Relaxed crystal structures

GdNi2 (Fd-3m), relaxed in r2SCAN:
{"group": "Fd-3m", "origin": 2, "cell": {"a": 7.146}, "sites": [["Gd", "8a", 0.125, 0.125, 0.125], ["Ni", "16d", 0.5, 0.5, 0.5]]}

SrNi2 (Fd-3m), relaxed in r2SCAN:
{"group": "Fd-3m", "origin": 2, "cell": {"a": 7.354}, "sites": [["Sr", "8a", 0.125, 0.125, 0.125], ["Ni", "16d", 0.5, 0.5, 0.5]]}

CaNi2 (P63/mmc), relaxed in r2SCAN:
{"group": "P6_3/mmc", "cell": {"a": 5.028, "c": 8.301}, "sites": [["Ca", "4f", "1/3", "2/3", 0.0643], ["Ni", "2a", 0, 0, 0], ["Ni", "6h", 0.8364, 0.6728, 0.25]]}

MgNi2 (P63/mmc), relaxed in r2SCAN:
{"group": "P6_3/mmc", "cell": {"a": 4.778, "c": 7.787}, "sites": [["Mg", "4f", "1/3", "2/3", 0.0638], ["Ni", "2a", 0, 0, 0], ["Ni", "6h", 0.8307, 0.6614, 0.25]]}

CaNi2 (P6/mmm), relaxed in r2SCAN:
{"group": "P6/mmm", "cell": {"a": 3.87, "c": 4.1}, "sites": [["Ca", "1a", 0, 0, 0], ["Ni", "2d", "1/3", "2/3", 0.5]]}
